Relaxed structures from a DFT study of interstitial Cu at the As core of the Lomer edge dislocation in GaAs (F-43m)

They can include metastable forms and reference structures, such as a clean host or a free molecule. Learned potentials proposed many of the starting structures, and made any amorphous part.

The defect in the dipole's cell (As280CuGa280, charge -2, net moment 1 μB), relaxed in r2SCAN:
561
Lattice="19.9079 -20.1493 -2.0116 19.9108 20.1493 1.9971 0 0 16.0337" pbc="T T T"
Ga 19.953 -17.995 -0.011
As 22.05 -16.56 -0.008
As 18.087 -16.491 -0.005
Ga 24.437 -12.283 -0.009
Ga 20.449 -12.242 -0.007
Ga 16.547 -12.145 -0.008
Ga 12.632 -11.984 -0.006
As 26.514 -10.888 -0.01
As 18.533 -10.753 -0.007
As 22.461 -10.806 -0.007
As 10.616 -10.675 -0.004
As 14.639 -10.68 -0.006
Ga 8.633 -6.674 -0.003
Ga 12.6 -6.675 -0.005
Ga 16.502 -6.563 -0.006
Ga 20.377 -6.473 -0.007
Ga 24.397 -6.461 -0.009
Ga 28.488 -6.389 -0.009
Ga 32.572 -6.397 -0.01
As 10.616 -5.363 -0.004
As 6.727 -5.223 -0.003
As 14.506 -5.224 -0.005
As 18.36 -5.036 -0.006
As 22.326 -5.025 -0.008
As 26.37 -4.972 -0.009
As 34.685 -4.982 -0.013
As 30.535 -4.89 -0.008
Ga 31.079 -1.297 -0.015
Ga 9.4 -1.237 -0.004
Ga 11.836 -1.238 -0.004
Ga 5.556 -0.819 -0.002
Ga 15.68 -0.82 -0.006
Ga 1.545 -0.733 0
Ga 19.693 -0.737 -0.007
Ga 23.733 -0.685 -0.007
Ga 37.311 -0.66 -0.015
Ga 27.845 -0.617 -0.01
Cu 33.466 -0.582 -0.019
As 19.549 -19.399 1.993
Ga 18.302 -15.086 1.997
Ga 22.261 -15.138 1.996
As 20.337 -13.662 1.999
As 24.349 -13.737 1.995
As 16.476 -13.52 1.998
Ga 18.535 -9.36 1.997
Ga 22.465 -9.36 1.996
Ga 26.507 -9.398 1.996
Ga 10.616 -9.333 2
Ga 14.629 -9.334 1.998
As 8.607 -8.016 2.001
As 12.626 -8.016 1.999
As 16.58 -7.932 1.999
As 20.475 -7.898 1.997
As 24.473 -7.926 1.995
As 28.511 -7.886 1.997
Ga 10.617 -4.029 2
Ga 6.844 -3.861 2.001
Ga 14.39 -3.862 2
Ga 18.165 -3.622 1.997
Ga 22.137 -3.591 1.995
Ga 26.229 -3.51 1.998
Ga 34.824 -3.513 1.985
Ga 30.581 -3.368 2.003
As 8.793 -2.512 2
As 12.441 -2.513 2.001
As 5.121 -2.212 2.002
As 16.113 -2.212 1.998
As 20.051 -2.144 1.997
As 24.059 -2.113 1.994
As 36.991 -2.108 1.98
As 28.223 -2.027 2.007
As 32.87 -1.994 1.972
Ga 8.186 1.912 2.002
Ga 13.049 1.911 2
Ga 4.057 2.103 2.004
Ga 17.178 2.102 1.997
Ga 21.19 2.151 1.998
Ga 25.108 2.215 1.989
Ga 35.955 2.206 1.954
Ga 28.777 2.696 2.008
Ga 32.262 2.656 1.977
As 10.618 3.106 2.001
As 6.245 3.47 2.002
As 14.991 3.468 1.999
As 19.095 3.587 1.999
As 23.055 3.656 1.997
As 26.753 3.944 2.002
As 34.287 3.919 1.992
As 30.534 4.269 1.994
Ga 8.604 7.718 2.002
Ga 12.634 7.718 2.001
Ga 16.708 7.864 2
Ga 20.694 7.909 1.997
Ga 24.593 8.011 1.996
Ga 28.511 8.168 1.994
As 10.618 9.24 2.001
As 14.632 9.259 2.001
As 18.682 9.343 1.998
As 22.607 9.401 1.997
As 26.504 9.471 1.995
Ga 24.641 13.589 1.995
Ga 16.751 13.685 1.999
Ga 20.765 13.679 1.998
As 18.817 15.125 1.998
As 22.784 15.114 1.996
Ga 19.944 -18.002 3.998
As 22.042 -16.563 3.999
As 18.076 -16.5 4
Ga 24.436 -12.284 4
Ga 20.448 -12.242 4.002
Ga 16.546 -12.144 4.001
Ga 12.632 -11.982 4.004
As 26.512 -10.89 3.999
As 18.533 -10.753 4.002
As 22.46 -10.807 4.001
As 10.616 -10.674 4.005
As 14.639 -10.678 4.003
Ga 8.632 -6.674 4.005
Ga 12.6 -6.674 4.003
Ga 16.502 -6.562 4.003
Ga 20.376 -6.472 4.001
Ga 24.392 -6.465 4
Ga 28.483 -6.388 4.004
Ga 32.575 -6.389 4.002
As 10.616 -5.362 4.005
As 6.727 -5.222 4.006
As 14.506 -5.223 4.004
As 18.359 -5.036 4.002
As 22.326 -5.025 3.999
As 26.367 -4.978 4
As 34.687 -4.979 3.993
As 30.526 -4.883 4.004
Ga 9.399 -1.237 4.005
Ga 11.835 -1.238 4.005
Ga 5.55 -0.819 4.006
Ga 15.681 -0.82 4.003
Ga 1.533 -0.736 4.006
Ga 19.696 -0.738 4.001
Ga 23.736 -0.694 4
Ga 37.305 -0.694 3.987
Ga 27.798 -0.626 3.995
Ga 33.236 -0.641 3.987
As 7.75 0.53 4.006
As 13.483 0.53 4.003
As 3.677 0.698 4.007
As 17.555 0.698 4.001
As 21.588 0.749 4.002
As 25.612 0.838 3.998
As 35.43 0.839 3.98
As 29.278 1.338 3.998
As 31.768 1.333 3.994
Ga 10.618 4.633 4.005
Ga 6.406 4.912 4.007
Ga 14.83 4.912 4.003
Ga 18.882 5.01 4.003
Ga 22.838 5.065 4.001
Ga 26.672 5.311 4.005
Ga 34.373 5.295 3.989
Ga 30.529 5.571 3.995
As 8.585 6.212 4.006
As 12.651 6.212 4.005
As 16.795 6.411 4.004
As 20.804 6.489 4.001
As 24.658 6.639 4.004
As 28.518 6.835 3.998
As 32.538 6.835 3.997
Ga 10.621 10.746 4.007
Ga 14.641 10.748 4.007
Ga 18.679 10.789 4.003
Ga 22.607 10.795 4.001
Ga 26.514 10.817 3.999
As 16.673 12.221 4.004
As 24.563 12.219 3.999
As 12.638 12.259 4.009
As 20.667 12.253 4.002
Ga 22.978 16.529 4
Ga 19.003 16.564 4
As 21.094 18.006 3.999
As 19.548 -19.4 6.005
Ga 18.297 -15.091 6.005
Ga 22.258 -15.141 6.004
As 20.333 -13.665 6.005
As 24.347 -13.739 6.003
As 16.475 -13.519 6.006
Ga 18.535 -9.359 6.006
Ga 22.464 -9.361 6.005
Ga 26.506 -9.4 6.004
Ga 10.616 -9.332 6.009
Ga 14.629 -9.333 6.007
As 8.607 -8.015 6.01
As 12.625 -8.016 6.008
As 16.581 -7.932 6.007
As 20.475 -7.898 6.005
As 24.472 -7.927 6.004
As 28.509 -7.888 6.005
Ga 10.616 -4.029 6.009
Ga 6.843 -3.86 6.01
Ga 14.39 -3.861 6.008
Ga 18.167 -3.622 6.006
Ga 22.14 -3.592 6.004
Ga 26.237 -3.517 6.003
Ga 34.816 -3.521 5.997
Ga 30.533 -3.376 6.001
As 8.792 -2.512 6.009
As 12.441 -2.513 6.009
As 5.118 -2.212 6.011
As 16.114 -2.213 6.007
As 20.054 -2.144 6.005
As 24.067 -2.116 6.005
As 36.983 -2.114 5.995
As 28.227 -2.016 6.002
As 32.826 -2.02 6.003
Ga 8.183 1.911 6.01
Ga 13.05 1.911 6.008
Ga 4.052 2.101 6.012
Ga 17.18 2.101 6.006
Ga 21.194 2.149 6.006
Ga 25.115 2.214 6.004
Ga 35.93 2.205 5.988
Ga 28.791 2.674 6.002
Ga 32.258 2.671 5.995
As 10.617 3.105 6.009
As 6.241 3.468 6.011
As 14.992 3.468 6.007
As 19.098 3.586 6.007
As 23.059 3.654 6.005
As 26.768 3.933 6.004
As 34.281 3.929 5.999
As 30.526 4.273 6.001
Ga 8.603 7.717 6.01
Ga 12.634 7.717 6.01
Ga 16.709 7.863 6.009
Ga 20.694 7.909 6.006
Ga 24.592 8.013 6.007
Ga 28.512 8.168 6.002
As 10.618 9.238 6.01
As 14.633 9.257 6.01
As 18.682 9.342 6.007
As 22.606 9.402 6.006
As 26.504 9.472 6.004
Ga 24.641 13.589 6.004
Ga 16.753 13.684 6.009
Ga 20.765 13.68 6.005
As 18.817 15.127 6.004
As 22.783 15.114 6.004
Ga 19.945 -18.002 8.011
As 22.043 -16.563 8.008
As 18.077 -16.499 8.01
Ga 24.435 -12.285 8.007
Ga 20.448 -12.243 8.008
Ga 16.546 -12.144 8.011
Ga 12.632 -11.982 8.012
As 26.512 -10.891 8.007
As 18.533 -10.753 8.01
As 22.46 -10.807 8.008
As 10.616 -10.674 8.013
As 14.639 -10.678 8.011
Ga 8.632 -6.674 8.014
Ga 12.6 -6.674 8.012
Ga 16.502 -6.562 8.012
Ga 20.377 -6.473 8.01
Ga 24.392 -6.465 8.008
Ga 28.483 -6.387 8.008
Ga 32.573 -6.39 8.006
As 10.616 -5.362 8.013
As 6.726 -5.222 8.014
As 14.506 -5.223 8.012
As 18.36 -5.036 8.011
As 22.326 -5.025 8.009
As 26.368 -4.976 8.009
As 34.685 -4.978 8.004
As 30.527 -4.871 8.008
Ga 9.398 -1.237 8.013
Ga 11.834 -1.237 8.013
Ga 5.549 -0.82 8.015
Ga 15.682 -0.82 8.011
Ga 1.532 -0.738 8.016
Ga 19.697 -0.738 8.01
Ga 23.738 -0.696 8.01
Ga 37.31 -0.697 8.002
Ga 27.808 -0.628 8.007
Ga 33.237 -0.63 8.004
As 7.749 0.529 8.014
As 13.483 0.529 8.012
As 3.675 0.698 8.016
As 17.556 0.698 8.01
As 21.59 0.748 8.01
As 25.617 0.834 8.008
As 35.43 0.832 8.003
As 29.28 1.339 8.008
As 31.769 1.339 8.005
Ga 10.618 4.632 8.014
Ga 6.404 4.911 8.015
Ga 14.83 4.91 8.012
Ga 18.884 5.009 8.011
Ga 22.84 5.065 8.009
Ga 26.679 5.303 8.008
Ga 34.371 5.298 8.004
Ga 30.526 5.57 8.006
As 8.583 6.21 8.014
As 12.651 6.21 8.013
As 16.796 6.409 8.012
As 20.806 6.487 8.009
As 24.664 6.634 8.009
As 28.517 6.835 8.007
As 32.535 6.834 8.005
Ga 10.62 10.744 8.015
Ga 14.64 10.748 8.014
Ga 18.68 10.788 8.011
Ga 22.605 10.797 8.009
Ga 26.514 10.817 8.008
As 16.673 12.22 8.012
As 24.563 12.219 8.008
As 12.636 12.26 8.015
As 20.665 12.255 8.01
Ga 22.975 16.529 8.009
Ga 19.001 16.559 8.009
As 21.088 18.006 8.008
As 19.55 -19.399 10.016
Ga 18.303 -15.086 10.014
Ga 22.261 -15.139 10.012
As 20.337 -13.662 10.012
As 24.349 -13.738 10.011
As 16.476 -13.52 10.015
Ga 18.534 -9.36 10.015
Ga 22.464 -9.362 10.012
Ga 26.506 -9.4 10.01
Ga 10.616 -9.333 10.018
Ga 14.629 -9.334 10.016
As 8.607 -8.016 10.018
As 12.625 -8.016 10.016
As 16.58 -7.932 10.015
As 20.475 -7.898 10.014
As 24.472 -7.928 10.011
As 28.51 -7.887 10.01
Ga 10.616 -4.029 10.017
Ga 6.843 -3.86 10.018
Ga 14.39 -3.861 10.017
Ga 18.167 -3.622 10.015
Ga 22.141 -3.592 10.013
Ga 26.237 -3.517 10.014
Ga 34.817 -3.52 10.011
Ga 30.533 -3.375 10.015
As 8.792 -2.512 10.017
As 12.441 -2.513 10.017
As 5.118 -2.212 10.02
As 16.114 -2.213 10.015
As 20.053 -2.144 10.014
As 24.066 -2.116 10.015
As 36.984 -2.114 10.009
As 28.227 -2.015 10.012
As 32.827 -2.018 10.006
Ga 8.183 1.911 10.019
Ga 13.05 1.911 10.016
Ga 4.052 2.101 10.021
Ga 17.18 2.101 10.014
Ga 21.194 2.149 10.015
Ga 25.113 2.215 10.013
Ga 35.931 2.206 10.017
Ga 28.791 2.674 10.015
Ga 32.258 2.67 10.015
As 10.617 3.105 10.017
As 6.241 3.468 10.019
As 14.992 3.468 10.016
As 19.098 3.586 10.016
As 23.058 3.654 10.013
As 26.768 3.933 10.012
As 34.281 3.929 10.01
As 30.526 4.273 10.012
Ga 8.603 7.716 10.018
Ga 12.634 7.716 10.017
Ga 16.709 7.863 10.016
Ga 20.695 7.908 10.013
Ga 24.592 8.013 10.01
Ga 28.512 8.168 10.012
As 10.618 9.237 10.018
As 14.633 9.257 10.017
As 18.683 9.341 10.014
As 22.606 9.402 10.012
As 26.504 9.472 10.012
Ga 24.641 13.589 10.012
Ga 16.753 13.683 10.016
Ga 20.765 13.68 10.014
As 18.816 15.127 10.015
As 22.782 15.115 10.013
Ga 19.953 -17.995 12.02
As 22.05 -16.56 12.016
As 18.088 -16.49 12.016
Ga 24.436 -12.284 12.016
Ga 20.449 -12.242 12.017
Ga 16.546 -12.146 12.021
Ga 12.632 -11.984 12.022
As 26.513 -10.889 12.015
As 18.533 -10.754 12.019
As 22.461 -10.806 12.017
As 10.616 -10.675 12.021
As 14.639 -10.68 12.02
Ga 8.632 -6.674 12.022
Ga 12.6 -6.674 12.021
Ga 16.502 -6.563 12.02
Ga 20.377 -6.473 12.018
Ga 24.392 -6.465 12.015
Ga 28.485 -6.385 12.012
Ga 32.573 -6.387 12.011
As 10.616 -5.362 12.021
As 6.727 -5.223 12.022
As 14.506 -5.224 12.02
As 18.359 -5.036 12.019
As 22.326 -5.025 12.018
As 26.366 -4.978 12.017
As 34.689 -4.98 12.014
As 30.527 -4.878 12.016
Ga 9.399 -1.237 12.021
Ga 11.835 -1.238 12.022
Ga 5.55 -0.819 12.024
Ga 15.681 -0.82 12.02
Ga 1.534 -0.736 12.026
Ga 19.695 -0.738 12.018
Ga 23.735 -0.694 12.02
Ga 37.306 -0.693 12.017
Ga 27.795 -0.624 12.018
Ga 33.243 -0.638 12.02
As 7.75 0.53 12.023
As 13.483 0.53 12.021
As 3.677 0.699 12.025
As 17.555 0.698 12.018
As 21.587 0.75 12.019
As 25.61 0.84 12.018
As 35.434 0.841 12.025
As 29.278 1.337 12.018
As 31.768 1.332 12.016
Ga 10.618 4.632 12.021
Ga 6.406 4.911 12.023
Ga 14.83 4.911 12.02
Ga 18.883 5.01 12.019
Ga 22.838 5.065 12.017
Ga 26.672 5.311 12.011
Ga 34.372 5.295 12.019
Ga 30.529 5.571 12.017
As 8.584 6.211 12.022
As 12.651 6.211 12.021
As 16.795 6.41 12.02
As 20.805 6.488 12.017
As 24.658 6.639 12.014
As 28.518 6.835 12.015
As 32.538 6.835 12.013
Ga 10.62 10.745 12.022
Ga 14.64 10.748 12.021
Ga 18.68 10.787 12.018
Ga 22.607 10.794 12.017
Ga 26.514 10.817 12.016
As 16.674 12.219 12.019
As 24.563 12.219 12.016
As 12.636 12.26 12.022
As 20.666 12.254 12.018
Ga 22.975 16.529 12.018
Ga 19.001 16.559 12.021
As 21.089 18.006 12.019
As 19.569 -19.395 14.021
Ga 18.305 -15.085 14.023
Ga 22.262 -15.138 14.021
As 20.338 -13.661 14.022
As 24.35 -13.736 14.02
As 16.474 -13.523 14.023
Ga 18.535 -9.36 14.023
Ga 22.465 -9.361 14.022
Ga 26.507 -9.398 14.018
Ga 10.616 -9.333 14.026
Ga 14.629 -9.334 14.024
As 8.607 -8.017 14.026
As 12.625 -8.017 14.025
As 16.58 -7.933 14.024
As 20.475 -7.898 14.022
As 24.473 -7.926 14.021
As 28.511 -7.885 14.017
Ga 10.617 -4.03 14.026
Ga 6.844 -3.861 14.026
Ga 14.39 -3.862 14.025
Ga 18.165 -3.622 14.023
Ga 22.136 -3.591 14.022
Ga 26.226 -3.509 14.018
Ga 34.83 -3.514 14.022
Ga 30.58 -3.357 14.019
As 8.793 -2.512 14.026
As 12.441 -2.513 14.026
As 5.121 -2.212 14.028
As 16.113 -2.212 14.024
As 20.05 -2.144 14.022
As 24.057 -2.112 14.026
As 36.995 -2.109 14.025
As 28.218 -2.026 14.005
As 32.881 -1.992 14.033
Ga 8.186 1.911 14.027
Ga 13.049 1.911 14.025
Ga 4.058 2.103 14.029
Ga 17.178 2.102 14.022
Ga 21.19 2.152 14.023
Ga 25.108 2.215 14.028
Ga 28.777 2.696 14.007
Ga 32.263 2.655 14.033
As 10.618 3.106 14.026
As 6.245 3.469 14.027
As 14.991 3.468 14.024
As 19.095 3.587 14.024
As 23.055 3.656 14.021
As 26.753 3.944 14.014
As 34.287 3.92 14.016
As 30.534 4.269 14.018
Ga 8.604 7.717 14.026
Ga 12.634 7.717 14.025
Ga 16.709 7.863 14.024
Ga 20.694 7.909 14.022
Ga 24.593 8.011 14.021
Ga 28.511 8.168 14.02
As 10.618 9.238 14.026
As 14.633 9.257 14.025
As 18.682 9.342 14.023
As 22.607 9.401 14.021
As 26.503 9.471 14.02
Ga 24.641 13.589 14.02
Ga 16.753 13.683 14.022
Ga 20.766 13.679 14.023
As 18.818 15.126 14.025
As 22.784 15.114 14.022
Ga 35.957 2.208 14.051
As 7.754 0.53 16.031
As 13.482 0.53 16.029
As 3.685 0.7 16.033
As 17.553 0.699 16.027
As 21.583 0.751 16.027
As 25.614 0.837 16.025
As 35.431 0.839 16.018
As 31.802 1.289 16.022
As 29.266 1.397 16.025
Ga 10.618 4.633 16.03
Ga 6.407 4.912 16.032
Ga 14.829 4.912 16.029
Ga 18.882 5.01 16.028
Ga 22.838 5.066 16.026
Ga 26.676 5.307 16.025
Ga 34.37 5.29 16.021
Ga 30.526 5.567 16.023
As 8.585 6.212 16.031
As 12.651 6.212 16.03
As 16.794 6.411 16.029
As 20.804 6.489 16.026
As 24.661 6.636 16.025
As 28.518 6.834 16.024
As 32.536 6.831 16.022
Ga 10.621 10.746 16.029
Ga 14.64 10.749 16.028
Ga 18.679 10.789 16.027
Ga 22.607 10.794 16.026
Ga 26.514 10.817 16.024
As 16.673 12.222 16.028
As 24.563 12.219 16.024
As 12.637 12.259 16.027
As 20.667 12.253 16.027
Ga 22.979 16.528 16.026
Ga 19.006 16.563 16.029
As 21.095 18.007 16.028
